Relaxed surfaces of LaGaO3 (Pnma)

Miller indices refer to the conventional cell with roughly a = 5.5 Å, b = 7.8 Å, c = 5.5 Å. A slab's termination, or an adsorbate's site, needn't be the most stable one. Unless it was free, the lattice is the bulk crystal's, which may come from another functional.

A (120) slab (16 Ga, 16 La and 48 O atoms), relaxed in r2SCAN:
80
Lattice="5.5223 0 0 0 13.4762 0 0 0 28.0278" pbc="T T F"
O 0.798 1.292 7.803
O 4.734 8.034 7.795
La 5.473 3.308 8.492
La 0.048 10.051 8.485
O 3.2 3.145 8.629
O 2.324 9.885 8.629
O 1.339 5.435 8.721
Ga 0.03 6.702 8.673
O 4.174 12.181 8.712
Ga 5.49 13.439 8.676
O 4.178 5.749 9.518
O 1.336 12.478 9.524
La 2.61 1.181 9.919
Ga 2.733 4.495 9.917
La 2.91 7.926 9.919
Ga 2.792 11.233 9.919
O 4.979 1.089 10.127
O 0.541 7.822 10.13
O 1.245 3.256 10.526
O 4.289 10.003 10.518
O 4.08 3.539 11.168
O 1.455 10.266 11.176
O 2.339 5.604 11.565
O 3.186 12.346 11.56
Ga 5.472 2.25 11.667
La 5.486 5.576 11.707
Ga 0.05 8.988 11.668
La 0.039 12.305 11.713
O 1.442 1.01 12.098
O 4.067 7.76 12.092
O 4.204 1.259 12.759
O 1.305 7.984 12.765
Ga 2.776 0.013 13.165
O 0.393 3.378 13.235
La 2.78 3.374 13.188
Ga 2.747 6.75 13.167
La 2.743 10.103 13.197
O 5.129 10.12 13.231
O 4.168 5.515 13.765
O 1.368 12.242 13.771
O 1.407 5.716 14.263
O 4.129 12.465 14.256
O 2.368 1.11 14.796
La 5.504 1.128 14.831
La 0.019 7.857 14.84
O 3.154 7.853 14.793
Ga 5.508 4.48 14.861
Ga 0.014 11.218 14.863
O 4.066 3.247 15.263
O 1.443 9.972 15.268
O 1.306 3.471 15.935
O 4.203 10.221 15.93
La 2.725 5.654 16.321
La 2.8 12.402 16.314
Ga 2.811 2.243 16.36
Ga 2.711 8.98 16.361
O 5.1 5.627 16.463
O 0.425 12.361 16.468
O 4.217 0.965 16.852
O 1.319 7.692 16.859
O 1.528 1.228 17.509
O 4.006 7.975 17.502
O 3.302 3.409 17.898
O 2.217 10.142 17.901
La 0.149 3.305 18.109
Ga 5.494 6.736 18.111
La 5.371 10.05 18.109
Ga 0.031 13.474 18.109
O 1.416 5.482 18.51
O 4.097 12.229 18.504
O 4.101 5.795 19.307
O 1.413 12.526 19.316
O 5.085 1.346 19.399
Ga 2.792 4.529 19.355
O 0.438 8.086 19.399
Ga 2.728 11.268 19.352
La 2.809 1.18 19.543
La 2.712 7.923 19.535
O 1.973 3.197 20.233
O 3.559 9.939 20.224
